Relaxed structures from a DFT study of these cases:
- 3-hexyne adsorbed on wurtzite CoO(0001) with 5.7 bridging OH per nm² (a model of cobalt's native oxide)
- the reaction O-H* + hexyne → O-(hexyne·H)* (hexyne = 3-hexyne) on wurtzite CoO(0001) with 5.7 bridging OH per nm² (a model of cobalt's native oxide)

They can include metastable forms and reference structures, such as a clean host or a free molecule. Learned potentials proposed many of the starting structures, and made any amorphous part.

A slab (C6Co48H26O56), relaxed in r2SCAN+rVV10 with the first 40 atoms held:
136
Lattice="12.7368 0 0 -6.3684 11.0304 0 0 0 30" pbc="T T F"
H 1.754 0.906 6.001
H 8.122 0.905 6.001
H 0.161 3.662 6
H 6.529 3.664 6.001
H -1.429 6.42 6.001
H 4.937 6.42 6.001
H -3.023 9.176 6.001
H 3.343 9.178 6.001
O 1.616 0.842 6.953
O 7.983 0.842 6.953
O 4.662 0.851 7.036
O 11.029 0.853 7.035
O 0.023 3.598 6.952
O 3.07 3.609 7.035
O 6.391 3.6 6.953
O 9.437 3.61 7.036
O -1.568 6.356 6.953
O 1.477 6.366 7.036
O 4.799 6.357 6.953
O 7.845 6.368 7.035
O -3.161 9.113 6.953
O -0.115 9.124 7.035
O 3.206 9.114 6.953
O 6.253 9.126 7.036
Co -0.131 1.685 7.573
Co 6.238 1.686 7.574
Co -1.722 4.443 7.574
Co 4.645 4.444 7.574
Co -3.314 7.199 7.574
Co 3.053 7.201 7.574
Co -4.906 9.958 7.574
Co 1.46 9.959 7.574
Co 3.228 1.888 7.74
Co 9.595 1.89 7.74
Co 1.635 4.645 7.739
Co 8.002 4.647 7.74
Co 0.044 7.403 7.741
Co 6.411 7.405 7.74
Co -1.55 10.16 7.74
Co 4.818 10.162 7.739
O 6.36 1.779 9.51
O -0.041 1.87 9.528
O 4.757 4.526 9.512
O -1.672 4.653 9.509
O 3.162 7.293 9.513
O -3.274 7.415 9.513
O 1.56 10.05 9.515
O -4.871 10.181 9.525
O 3.23 1.79 9.709
O 9.559 1.918 9.702
O 1.65 4.553 9.696
O 7.95 4.671 9.701
O 0.06 7.312 9.703
O 6.347 7.423 9.695
O -1.532 10.06 9.698
O 4.738 10.193 9.694
Co 7.964 0.868 10.126
Co 6.36 3.621 10.139
Co -0.067 3.732 10.118
Co 4.758 6.37 10.129
Co -1.664 6.501 10.119
Co 3.159 9.136 10.141
Co -3.263 9.267 10.119
Co 1.539 0.975 10.245
Co 4.829 0.875 10.372
Co 11.145 1.007 10.392
Co 3.234 3.629 10.4
Co 9.538 3.765 10.391
Co 1.645 6.386 10.391
Co 7.933 6.517 10.381
Co 0.048 9.145 10.403
Co 6.324 9.276 10.357
O 8.077 0.666 12.026
O 6.443 3.418 12.042
O -0.182 3.827 12.027
O 4.839 6.172 12.03
O -1.752 6.616 12.036
O 3.234 8.93 12.044
O -3.33 9.389 12.041
O 1.537 1.055 12.195
O 4.944 0.771 12.348
O 6.241 9.315 12.348
O 11.123 1.062 12.391
O 3.281 3.568 12.377
O 9.489 3.834 12.386
O 1.703 6.299 12.386
O 7.884 6.583 12.379
O 0.106 9.054 12.409
Co 6.602 1.671 12.842
Co 4.957 4.426 12.848
Co -1.634 4.832 12.831
Co -3.24 7.584 12.773
Co -4.874 10.273 12.797
Co 9.407 1.912 12.855
Co -0.004 2.071 12.865
Co 1.557 4.397 12.864
Co 7.767 4.662 12.869
Co -0.015 7.152 12.874
Co 3.373 7.185 12.853
Co 6.16 7.406 12.863
Co -1.602 9.944 12.874
Co 1.776 9.956 12.859
Co 4.56 10.181 12.869
Co 3.288 1.662 13.006
O 7.992 1.98 14.245
O 6.34 4.752 14.249
O -0.679 5.872 14.235
O 0.842 3.194 14.263
O 4.75 7.484 14.263
O -2.316 8.618 14.254
O 3.152 10.26 14.265
O -4.28 10.235 14.746
H 1.458 2.705 14.825
H 7.859 2.728 14.839
H -0.101 5.359 14.811
H 6.194 5.512 14.824
H 4.616 8.246 14.838
H -3.541 9.553 14.755
H 3.015 11.026 14.834
H -1.761 8.115 14.861
C 3.134 1.366 14.971
H 3.697 3.419 15.32
C 2.544 0.31 15.543
H 5.745 1.949 15.457
C 3.682 2.467 15.866
C 5.106 2.151 16.321
H 6.562 10.389 16.588
H 3.049 2.639 16.747
H 5.545 2.982 16.876
C 2.215 0.045 16.979
H 0.302 1.07 17.011
H 5.121 1.258 16.951
C 0.704 0.079 17.23
H -3.762 10.09 17.259
H 2.718 0.774 17.616
H -5.897 10.866 18.268

A slab (C6Co48H26O56, net moment 2 μB), relaxed in r2SCAN+rVV10 with the first 40 atoms held:
136
Lattice="12.7368 0 0 -6.3684 11.0304 0 0 0 30" pbc="T T F"
H 1.754 0.906 6.001
H 8.122 0.905 6.001
H 0.161 3.662 6
H 6.529 3.664 6.001
H -1.429 6.42 6.001
H 4.937 6.42 6.001
H -3.023 9.176 6.001
H 3.343 9.178 6.001
O 1.616 0.842 6.953
O 7.983 0.842 6.953
O 4.662 0.851 7.036
O 11.029 0.853 7.035
O 0.023 3.598 6.952
O 3.07 3.609 7.035
O 6.391 3.6 6.953
O 9.437 3.61 7.036
O -1.568 6.356 6.953
O 1.477 6.366 7.036
O 4.799 6.357 6.953
O 7.845 6.368 7.035
O -3.161 9.113 6.953
O -0.115 9.124 7.035
O 3.206 9.114 6.953
O 6.253 9.126 7.036
Co -0.131 1.685 7.573
Co 6.238 1.686 7.574
Co -1.722 4.443 7.574
Co 4.645 4.444 7.574
Co -3.314 7.199 7.574
Co 3.053 7.201 7.574
Co -4.906 9.958 7.574
Co 1.46 9.959 7.574
Co 3.228 1.888 7.74
Co 9.595 1.89 7.74
Co 1.635 4.645 7.739
Co 8.002 4.647 7.74
Co 0.044 7.403 7.741
Co 6.411 7.405 7.74
Co -1.55 10.16 7.74
Co 4.818 10.162 7.739
O 6.36 1.78 9.507
O -0.048 1.876 9.528
O 4.764 4.53 9.511
O -1.665 4.655 9.512
O 3.173 7.299 9.509
O -3.27 7.427 9.519
O 1.566 10.053 9.512
O -4.84 10.179 9.509
O 3.207 1.777 9.714
O 9.555 1.925 9.701
O 1.653 4.55 9.698
O 7.959 4.678 9.701
O 0.06 7.308 9.699
O 6.362 7.426 9.692
O -1.576 10.037 9.709
O 4.765 10.197 9.693
Co 7.966 0.87 10.127
Co 6.372 3.625 10.132
Co -0.068 3.73 10.13
Co 4.772 6.381 10.127
Co -1.671 6.507 10.127
Co 3.178 9.149 10.126
Co 1.511 0.948 10.245
Co -3.301 9.25 10.236
Co 4.826 0.861 10.339
Co 6.368 9.279 10.344
Co 11.137 1.01 10.396
Co 3.24 3.625 10.37
Co 9.545 3.771 10.395
Co 1.652 6.393 10.374
Co 7.948 6.524 10.395
Co 0.038 9.15 10.379
O 8.084 0.673 12.026
O 6.474 3.434 12.034
O -0.152 3.843 12.047
O 4.889 6.193 12.025
O -1.758 6.634 12.042
O 3.301 8.95 12.023
O -3.454 9.44 12.14
O 1.429 0.928 12.182
O 4.964 0.789 12.323
O 6.354 9.385 12.298
O 11.113 1.088 12.389
O 3.323 3.523 12.365
O 9.505 3.848 12.394
O 1.734 6.306 12.367
O 7.915 6.605 12.391
O 0.125 9.075 12.371
Co 3.218 1.604 12.772
Co 6.613 1.684 12.833
Co 0.012 2.065 12.842
Co 1.602 4.409 12.835
Co 4.991 4.441 12.829
Co -1.617 4.853 12.828
Co 0.003 7.175 12.831
Co 3.405 7.199 12.828
Co 6.207 7.482 12.848
Co -3.224 7.642 12.837
Co 1.814 9.948 12.825
Co 9.403 1.923 12.859
Co 7.786 4.69 12.865
Co -1.624 9.951 12.866
Co 4.656 10.18 12.859
Co -4.922 10.262 13.254
O 2.784 0.309 14.187
O 0.987 3.145 14.225
O -0.622 5.89 14.216
O 4.772 7.504 14.233
O -2.143 8.607 14.225
O 3.193 10.261 14.229
O 7.979 1.988 14.253
O 6.354 4.749 14.255
H -1.504 8.067 14.706
H 9.405 0.003 14.786
H 1.612 2.692 14.8
H 7.834 2.752 14.823
H -0.026 5.395 14.789
H 6.189 5.515 14.816
H 4.661 8.287 14.785
H -3.054 10.865 14.837
C 7.334 9.245 14.912
C 6.677 10.325 14.909
H 11.995 1.157 15.037
H 7.86 7.176 15.003
C 12.334 0.339 15.684
C 7.822 8.06 15.653
H -3.872 8.246 15.928
H 5.058 10.923 16.107
H 1.424 1.26 16.402
H 5.946 7.516 16.601
C 0.475 0.903 16.803
C 6.97 7.761 16.886
H -0.029 1.73 17.305
H 7.386 6.913 17.435
H 0.7 0.131 17.541
H 6.943 8.621 17.557

A slab (C6Co48H26O56), relaxed in r2SCAN+rVV10 with the first 40 atoms held:
136
Lattice="12.7368 0 0 -6.3684 11.0304 0 0 0 30" pbc="T T F"
H 1.754 0.906 6.001
H 8.122 0.905 6.001
H 0.161 3.662 6
H 6.529 3.664 6.001
H -1.429 6.42 6.001
H 4.937 6.42 6.001
H -3.023 9.176 6.001
H 3.343 9.178 6.001
O 1.616 0.842 6.953
O 7.983 0.842 6.953
O 4.662 0.851 7.036
O 11.029 0.853 7.035
O 0.023 3.598 6.952
O 3.07 3.609 7.035
O 6.391 3.6 6.953
O 9.437 3.61 7.036
O -1.568 6.356 6.953
O 1.477 6.366 7.036
O 4.799 6.357 6.953
O 7.845 6.368 7.035
O -3.161 9.113 6.953
O -0.115 9.124 7.035
O 3.206 9.114 6.953
O 6.253 9.126 7.036
Co -0.131 1.685 7.573
Co 6.238 1.686 7.574
Co -1.722 4.443 7.574
Co 4.645 4.444 7.574
Co -3.314 7.199 7.574
Co 3.053 7.201 7.574
Co -4.906 9.958 7.574
Co 1.46 9.959 7.574
Co 3.228 1.888 7.74
Co 9.595 1.89 7.74
Co 1.635 4.645 7.739
Co 8.002 4.647 7.74
Co 0.044 7.403 7.741
Co 6.411 7.405 7.74
Co -1.55 10.16 7.74
Co 4.818 10.162 7.739
O 6.359 1.779 9.511
O -0.04 1.87 9.529
O 4.756 4.527 9.511
O -1.673 4.653 9.509
O 3.162 7.294 9.513
O -3.273 7.415 9.513
O 1.56 10.049 9.515
O -4.87 10.182 9.525
O 3.229 1.791 9.709
O 9.557 1.919 9.702
O 1.65 4.553 9.696
O 7.951 4.673 9.701
O 0.061 7.313 9.703
O 6.347 7.427 9.696
O -1.534 10.062 9.698
O 4.742 10.194 9.695
Co 7.963 0.868 10.125
Co 6.36 3.622 10.137
Co -0.068 3.733 10.116
Co 4.759 6.372 10.128
Co -1.664 6.502 10.117
Co 3.16 9.138 10.14
Co -3.264 9.267 10.121
Co 1.54 0.975 10.247
Co 4.828 0.877 10.374
Co 11.145 1.008 10.392
Co 3.234 3.63 10.399
Co 9.538 3.765 10.392
Co 1.646 6.387 10.39
Co 7.932 6.519 10.38
Co 0.047 9.146 10.402
Co 6.327 9.277 10.363
O 8.075 0.664 12.026
O 6.443 3.417 12.04
O -0.18 3.828 12.026
O 4.842 6.174 12.03
O -1.749 6.613 12.032
O 3.24 8.931 12.042
O -3.331 9.385 12.044
O 1.534 1.052 12.197
O 4.938 0.77 12.351
O 11.121 1.065 12.391
O 3.281 3.571 12.375
O 9.489 3.834 12.387
O 1.705 6.301 12.385
O 7.883 6.581 12.378
O 0.11 9.053 12.407
O 6.248 9.319 12.355
Co 6.6 1.668 12.84
Co 4.959 4.426 12.846
Co -1.633 4.831 12.83
Co -3.239 7.578 12.769
Co -4.867 10.274 12.814
Co 9.403 1.912 12.854
Co -0.005 2.072 12.864
Co 1.558 4.399 12.863
Co 7.764 4.661 12.869
Co -0.014 7.149 12.872
Co 3.375 7.185 12.854
Co 6.16 7.41 12.86
Co -1.601 9.94 12.87
Co 1.778 9.953 12.858
Co 4.561 10.183 12.866
Co 3.28 1.667 13.007
O 7.988 1.98 14.244
O -0.678 5.871 14.234
O -2.306 8.605 14.246
O 0.851 3.191 14.26
O 6.34 4.747 14.251
O 4.752 7.483 14.263
O 3.153 10.264 14.263
H 9.38 0 14.83
H 1.469 2.702 14.82
H 7.853 2.731 14.833
H -0.102 5.358 14.812
H 6.194 5.509 14.824
H 4.62 8.241 14.844
H -3.524 9.539 14.756
O -4.25 10.235 14.765
H -1.754 8.106 14.859
C 3.157 1.37 14.973
H 3.784 3.408 15.289
H 5.785 1.862 15.488
C 2.612 0.297 15.557
C 3.736 2.468 15.854
C 5.144 2.125 16.335
H 3.096 2.677 16.722
H 5.606 2.966 16.857
H -3.467 8.884 16.941
H 5.126 1.264 17.007
C -3.937 11.011 17.009
H -5.002 10.83 17.197
H -2.074 9.92 17.269
C -3.14 9.784 17.464
H 2.721 0.846 17.606
H -3.272 9.612 18.533

A slab (C6Co48H26O56), relaxed in r2SCAN+rVV10 with the first 40 atoms held:
136
Lattice="12.7368 0 0 -6.3684 11.0304 0 0 0 30" pbc="T T F"
H 1.754 0.906 6.001
H 8.122 0.905 6.001
H 0.161 3.662 6
H 6.529 3.664 6.001
H -1.429 6.42 6.001
H 4.937 6.42 6.001
H -3.023 9.176 6.001
H 3.343 9.178 6.001
O 1.616 0.842 6.953
O 7.983 0.842 6.953
O 4.662 0.851 7.036
O 11.029 0.853 7.035
O 0.023 3.598 6.952
O 3.07 3.609 7.035
O 6.391 3.6 6.953
O 9.437 3.61 7.036
O -1.568 6.356 6.953
O 1.477 6.366 7.036
O 4.799 6.357 6.953
O 7.845 6.368 7.035
O -3.161 9.113 6.953
O -0.115 9.124 7.035
O 3.206 9.114 6.953
O 6.253 9.126 7.036
Co -0.131 1.685 7.573
Co 6.238 1.686 7.574
Co -1.722 4.443 7.574
Co 4.645 4.444 7.574
Co -3.314 7.199 7.574
Co 3.053 7.201 7.574
Co -4.906 9.958 7.574
Co 1.46 9.959 7.574
Co 3.228 1.888 7.74
Co 9.595 1.89 7.74
Co 1.635 4.645 7.739
Co 8.002 4.647 7.74
Co 0.044 7.403 7.741
Co 6.411 7.405 7.74
Co -1.55 10.16 7.74
Co 4.818 10.162 7.739
O 6.358 1.767 9.514
O -0.083 1.891 9.514
O 4.764 4.523 9.512
O -1.67 4.65 9.514
O 3.173 7.284 9.511
O -3.265 7.41 9.512
O 1.58 10.043 9.514
O -4.857 10.171 9.515
O 3.243 1.784 9.704
O 9.541 1.915 9.703
O 1.657 4.542 9.702
O 7.958 4.675 9.702
O 0.066 7.304 9.703
O 6.361 7.433 9.702
O -1.525 10.059 9.702
O 4.77 10.191 9.702
Co 7.96 0.856 10.143
Co 1.515 0.985 10.15
Co 6.371 3.616 10.125
Co -0.069 3.735 10.138
Co 4.777 6.371 10.125
Co -1.662 6.498 10.131
Co 3.184 9.133 10.129
Co -3.255 9.257 10.13
Co 4.834 0.867 10.388
Co 11.126 1.008 10.399
Co 3.244 3.622 10.391
Co 9.54 3.76 10.397
Co 1.653 6.381 10.386
Co 7.946 6.522 10.393
Co 0.062 9.141 10.394
Co 6.354 9.28 10.394
O 8.05 0.651 12.047
O 6.465 3.417 12.027
O 4.872 6.164 12.026
O -1.75 6.613 12.045
O 3.272 8.926 12.029
O -3.341 9.36 12.045
O 1.421 1.093 12.065
O -0.153 3.842 12.053
O 4.901 0.773 12.384
O 11.08 1.071 12.395
O 3.323 3.527 12.387
O 9.504 3.825 12.395
O 1.722 6.291 12.382
O 7.907 6.582 12.392
O 0.136 9.053 12.391
O 6.314 9.335 12.394
Co 6.569 1.667 12.84
Co 4.993 4.419 12.845
Co -1.623 4.836 12.831
Co 3.397 7.175 12.834
Co -3.224 7.588 12.845
Co -4.812 10.342 12.839
Co 3.171 1.63 12.874
Co 9.366 1.902 12.888
Co -0.05 2.073 12.886
Co 1.595 4.391 12.86
Co 7.787 4.662 12.863
Co -0.002 7.154 12.862
Co 6.187 7.415 12.862
Co -1.596 9.904 12.862
Co 1.81 9.938 12.867
Co 4.595 10.181 12.862
O 2.552 0.328 14.239
O 0.962 3.133 14.243
O -0.646 5.875 14.234
O -2.239 8.622 14.239
O 7.921 2.008 14.252
O 6.368 4.732 14.259
O 4.764 7.454 14.255
O 3.197 10.19 14.266
H 7.753 2.787 14.796
H -0.053 5.385 14.815
H 6.217 5.498 14.825
H -1.654 8.127 14.823
H 4.601 8.213 14.826
H -3.216 10.855 14.8
H 1.512 2.637 14.859
H -1.843 3.377 14.942
H 3.164 10.923 14.893
H 6.247 9.76 15.057
C 11.974 0.518 15.942
C 11.433 1.598 15.912
C 10.85 2.929 15.947
C 6.213 10.232 16.049
H 9.786 2.854 16.195
H -5.477 10.344 16.348
H -0.118 3.931 16.681
H 4.421 9.222 16.748
C -1.176 3.858 16.934
H -1.616 4.856 16.897
C 5.47 9.322 17.033
H 5.924 8.33 17.053
H -1.257 3.474 17.951
H 5.501 9.74 18.039

A slab (C6Co48H26O56, net moment 2 μB), relaxed in r2SCAN+rVV10 with the first 40 atoms held:
136
Lattice="12.7368 0 0 -6.3684 11.0304 0 0 0 30" pbc="T T F"
H 1.754 0.906 6.001
H 8.122 0.905 6.001
H 0.161 3.662 6
H 6.529 3.664 6.001
H -1.429 6.42 6.001
H 4.937 6.42 6.001
H -3.023 9.176 6.001
H 3.343 9.178 6.001
O 1.616 0.842 6.953
O 7.983 0.842 6.953
O 4.662 0.851 7.036
O 11.029 0.853 7.035
O 0.023 3.598 6.952
O 3.07 3.609 7.035
O 6.391 3.6 6.953
O 9.437 3.61 7.036
O -1.568 6.356 6.953
O 1.477 6.366 7.036
O 4.799 6.357 6.953
O 7.845 6.368 7.035
O -3.161 9.113 6.953
O -0.115 9.124 7.035
O 3.206 9.114 6.953
O 6.253 9.126 7.036
Co -0.131 1.685 7.573
Co 6.238 1.686 7.574
Co -1.722 4.443 7.574
Co 4.645 4.444 7.574
Co -3.314 7.199 7.574
Co 3.053 7.201 7.574
Co -4.906 9.958 7.574
Co 1.46 9.959 7.574
Co 3.228 1.888 7.74
Co 9.595 1.89 7.74
Co 1.635 4.645 7.739
Co 8.002 4.647 7.74
Co 0.044 7.403 7.741
Co 6.411 7.405 7.74
Co -1.55 10.16 7.74
Co 4.818 10.162 7.739
O 6.364 1.741 9.533
O -0.094 1.898 9.51
O 4.767 4.532 9.515
O -1.686 4.668 9.521
O 3.142 7.298 9.525
O -3.24 7.41 9.526
O 1.594 10.09 9.493
O -4.863 10.171 9.513
O 3.26 1.791 9.707
O 9.499 1.906 9.719
O 1.656 4.548 9.703
O 7.941 4.662 9.697
O 0.068 7.257 9.673
O 6.344 7.434 9.697
O -1.565 10.084 9.676
O 4.731 10.176 9.703
Co 1.523 0.998 10.118
Co 6.358 3.594 10.135
Co -0.076 3.751 10.126
Co 4.747 6.382 10.132
Co -1.647 6.5 10.184
Co 0.045 9.131 10.19
Co 3.14 9.138 10.172
Co -3.265 9.264 10.152
Co 7.939 0.841 10.269
Co 7.939 6.517 10.347
Co 4.834 0.862 10.434
Co 11.107 1.003 10.37
Co 3.243 3.631 10.398
Co 9.529 3.759 10.397
Co 1.638 6.377 10.44
Co 6.336 9.289 10.375
O 1.436 1.119 12.029
O 6.463 3.404 12.042
O -0.169 3.871 12.04
O 4.8 6.217 12.04
O -1.611 6.73 12.1
O 3.034 9.009 12.07
O 0.084 9.054 12.097
O -3.282 9.45 12.057
O 8.087 0.516 12.163
O 7.896 6.61 12.336
O 4.928 0.759 12.429
O 11.078 1.077 12.369
O 3.314 3.546 12.395
O 9.534 3.873 12.393
O 1.655 6.308 12.422
O 6.256 9.404 12.362
Co -3.23 7.619 12.742
Co 9.373 1.917 12.831
Co -0.046 2.089 12.823
Co 4.989 4.457 12.824
Co 7.793 4.681 12.831
Co -1.581 4.924 12.823
Co 3.307 7.251 12.838
Co 6.174 7.469 12.797
Co 4.458 10.197 12.815
Co -4.832 10.371 12.816
Co 3.191 1.636 12.855
Co 6.629 1.635 12.851
Co 1.571 4.417 12.876
Co -1.552 9.898 13.042
Co 0.004 7.458 13.078
Co 1.529 9.752 13.131
O 2.499 0.382 14.229
O 8.005 2.061 14.248
O 0.931 3.109 14.224
O 6.374 4.79 14.221
O -0.642 5.953 14.247
O 4.774 7.63 14.173
O -2.408 8.593 14.249
O 3.066 10.234 14.257
C -0.038 9.955 14.423
C 0.549 8.708 14.559
H 9.247 0.017 14.743
H 4.687 8.414 14.728
H 1.514 2.601 14.799
H 7.871 2.867 14.761
H -0.057 5.465 14.835
H 6.249 5.562 14.783
H -1.834 8.08 14.831
H -3.314 10.937 14.856
H 5.711 0.849 15.132
H 1.762 6.226 15.195
H 3.022 7.396 15.547
C -0.277 10.938 15.544
C 2.048 7.037 15.87
C 1.016 8.152 15.881
H 7.066 0.168 15.979
H -2.162 10.085 16.246
H 0.112 7.791 16.389
H 1.394 8.984 16.489
C -1.222 10.463 16.651
H 2.162 6.615 16.87
H -0.784 9.658 17.241
H 4.922 0.257 17.329

A slab (C6Co48H26O56), relaxed in r2SCAN+rVV10 with the first 40 atoms held:
136
Lattice="12.7368 0 0 -6.3684 11.0304 0 0 0 30" pbc="T T F"
H 1.754 0.906 6.001
H 8.122 0.905 6.001
H 0.161 3.662 6
H 6.529 3.664 6.001
H -1.429 6.42 6.001
H 4.937 6.42 6.001
H -3.023 9.176 6.001
H 3.343 9.178 6.001
O 1.616 0.842 6.953
O 7.983 0.842 6.953
O 4.662 0.851 7.036
O 11.029 0.853 7.035
O 0.023 3.598 6.952
O 3.07 3.609 7.035
O 6.391 3.6 6.953
O 9.437 3.61 7.036
O -1.568 6.356 6.953
O 1.477 6.366 7.036
O 4.799 6.357 6.953
O 7.845 6.368 7.035
O -3.161 9.113 6.953
O -0.115 9.124 7.035
O 3.206 9.114 6.953
O 6.253 9.126 7.036
Co -0.131 1.685 7.573
Co 6.238 1.686 7.574
Co -1.722 4.443 7.574
Co 4.645 4.444 7.574
Co -3.314 7.199 7.574
Co 3.053 7.201 7.574
Co -4.906 9.958 7.574
Co 1.46 9.959 7.574
Co 3.228 1.888 7.74
Co 9.595 1.89 7.74
Co 1.635 4.645 7.739
Co 8.002 4.647 7.74
Co 0.044 7.403 7.741
Co 6.411 7.405 7.74
Co -1.55 10.16 7.74
Co 4.818 10.162 7.739
O 6.359 1.768 9.514
O -0.083 1.891 9.514
O 4.764 4.524 9.512
O -1.67 4.649 9.515
O 3.173 7.283 9.511
O -3.265 7.408 9.512
O 1.579 10.043 9.513
O -4.856 10.17 9.514
O 3.243 1.784 9.704
O 9.54 1.916 9.703
O 1.657 4.541 9.702
O 7.957 4.676 9.702
O 0.066 7.302 9.703
O 6.359 7.432 9.702
O -1.524 10.058 9.702
O 4.77 10.192 9.701
Co 7.96 0.855 10.144
Co 1.516 0.985 10.149
Co 6.371 3.616 10.126
Co -0.069 3.735 10.14
Co 4.776 6.371 10.129
Co -1.662 6.498 10.132
Co 3.185 9.133 10.127
Co -3.253 9.256 10.128
Co 4.834 0.867 10.385
Co 11.126 1.008 10.399
Co 3.245 3.621 10.391
Co 9.54 3.761 10.398
Co 1.653 6.38 10.387
Co 7.944 6.522 10.393
Co 0.063 9.139 10.394
Co 6.353 9.28 10.392
O 8.053 0.649 12.048
O 6.467 3.416 12.028
O 4.874 6.162 12.03
O -1.749 6.613 12.047
O 3.277 8.926 12.026
O -3.337 9.358 12.043
O 1.423 1.092 12.066
O -0.152 3.841 12.055
O 4.905 0.772 12.381
O 11.081 1.072 12.395
O 3.324 3.527 12.388
O 9.504 3.826 12.396
O 1.724 6.289 12.384
O 7.906 6.584 12.393
O 0.139 9.051 12.392
O 6.316 9.338 12.392
Co 6.571 1.666 12.839
Co 4.995 4.417 12.846
Co -1.622 4.836 12.832
Co 3.399 7.177 12.834
Co -3.223 7.588 12.846
Co -4.809 10.34 12.834
Co 3.175 1.63 12.872
Co 9.366 1.902 12.889
Co -0.048 2.071 12.884
Co 1.596 4.39 12.862
Co 7.787 4.664 12.863
Co 0 7.153 12.864
Co 6.186 7.418 12.864
Co -1.593 9.903 12.86
Co 1.814 9.935 12.867
Co 4.598 10.183 12.862
O 2.563 0.321 14.232
O 0.964 3.128 14.245
O -0.644 5.876 14.235
O -2.239 8.626 14.24
O 7.921 2.008 14.252
O 6.369 4.73 14.26
O 4.763 7.475 14.254
O 3.201 10.182 14.265
H 7.751 2.786 14.796
H -0.054 5.389 14.822
H 6.222 5.492 14.831
H -1.655 8.134 14.827
H 4.598 8.257 14.792
H -3.206 10.84 14.787
H 1.518 2.636 14.86
H -1.855 3.376 14.946
H 3.171 10.907 14.901
H 6.485 9.884 15.103
C 11.386 1.595 15.932
C 11.887 0.496 15.977
C 10.831 2.937 15.955
C 6.146 10.221 16.094
H 9.766 2.886 16.206
H 5.401 9.491 16.431
H -0.115 3.911 16.672
H -4.657 10.953 16.723
C -1.173 3.86 16.931
H -1.595 4.865 16.888
H -4.932 9.241 17.082
C -5.398 10.227 17.054
H -1.256 3.485 17.951
H -5.716 10.492 18.062

A slab (Co48H16O56), relaxed in r2SCAN+rVV10 with the first 40 atoms held:
120
Lattice="12.7368 0 0 -6.3684 11.0304 0 0 0 30" pbc="T T F"
H 1.754 0.906 6
H 8.122 0.905 6.001
H 0.161 3.662 6
H 6.529 3.664 6.001
H -1.429 6.42 6.001
H 4.937 6.42 6
H -3.023 9.176 6.001
H 3.343 9.177 6.001
O 1.616 0.841 6.953
O 7.983 0.842 6.953
O 4.662 0.851 7.036
O 11.029 0.853 7.035
O 0.023 3.599 6.952
O 3.07 3.609 7.035
O 6.391 3.6 6.953
O 9.437 3.61 7.036
O -1.568 6.356 6.953
O 1.477 6.366 7.035
O 4.799 6.357 6.953
O 7.845 6.368 7.035
O -3.161 9.113 6.953
O -0.115 9.124 7.035
O 3.206 9.114 6.953
O 6.253 9.125 7.036
Co -0.131 1.685 7.573
Co 6.237 1.686 7.574
Co -1.722 4.443 7.574
Co 4.645 4.444 7.575
Co -3.314 7.199 7.574
Co 3.053 7.201 7.575
Co -4.906 9.958 7.574
Co 1.461 9.959 7.574
Co 3.227 1.888 7.74
Co 9.595 1.89 7.74
Co 1.635 4.645 7.739
Co 8.002 4.647 7.74
Co 0.044 7.403 7.741
Co 6.411 7.405 7.74
Co -1.549 10.16 7.74
Co 4.818 10.162 7.739
O 6.291 1.821 9.496
O -0.061 1.906 9.507
O 4.781 4.547 9.529
O -1.691 4.648 9.522
O -3.278 7.405 9.515
O 3.162 7.362 9.543
O 1.579 10.023 9.496
O -4.856 10.171 9.51
O 3.25 1.8 9.704
O 9.61 1.956 9.664
O 1.663 4.567 9.704
O 7.934 4.641 9.724
O 0.048 7.303 9.701
O 6.359 7.417 9.701
O -1.532 10.074 9.705
O 4.739 10.167 9.722
Co 7.96 0.912 9.832
Co 1.531 0.988 10.134
Co -0.07 3.757 10.125
Co 4.748 6.4 10.139
Co -1.675 6.495 10.139
Co -3.254 9.255 10.132
Co 6.347 3.616 10.247
Co 3.147 9.176 10.29
Co 4.824 0.874 10.417
Co 11.153 1.003 10.373
Co 3.252 3.639 10.389
Co 9.53 3.762 10.436
Co 1.648 6.408 10.389
Co 7.94 6.496 10.395
Co 0.055 9.145 10.388
Co 6.354 9.269 10.369
O 8.06 0.797 11.673
O 1.457 1.095 12.05
O -0.151 3.86 12.041
O -3.351 9.343 12.048
O 4.787 6.215 12.051
O -1.768 6.574 12.055
O 6.453 3.325 12.164
O 3.145 9.15 12.266
O 4.933 0.763 12.415
O 11.13 1.077 12.361
O 3.315 3.536 12.387
O 1.728 6.33 12.391
O 7.9 6.54 12.392
O 0.109 9.04 12.378
O 6.334 9.314 12.366
O 9.48 3.742 12.458
Co 9.335 1.789 12.797
Co -0.012 2.087 12.835
Co -3.238 7.563 12.841
Co 1.602 10.244 12.791
Co -4.807 10.346 12.835
Co 6.711 1.517 12.851
Co 3.207 1.631 12.871
Co 1.594 4.419 12.86
Co 4.972 4.453 12.85
Co 7.779 4.621 12.927
Co -1.646 4.794 12.854
Co -0.024 7.141 12.871
Co 3.356 7.298 12.877
Co 6.186 7.398 12.862
Co -1.615 9.889 12.883
Co 4.678 10.224 12.891
O 8.237 0.715 14.08
O 2.539 0.346 14.235
O 0.959 3.126 14.23
O 6.315 4.832 14.241
O -0.653 5.843 14.233
O -2.259 8.594 14.237
O 4.767 7.578 14.251
H 9.406 0.042 14.659
H 1.552 2.638 14.812
H -0.073 5.356 14.828
H 6.185 5.593 14.817
H -1.685 8.104 14.837
H 4.682 8.335 14.841
O 3.96 10.557 14.807
H -3.26 10.89 14.841
H 10.867 0.105 15.358
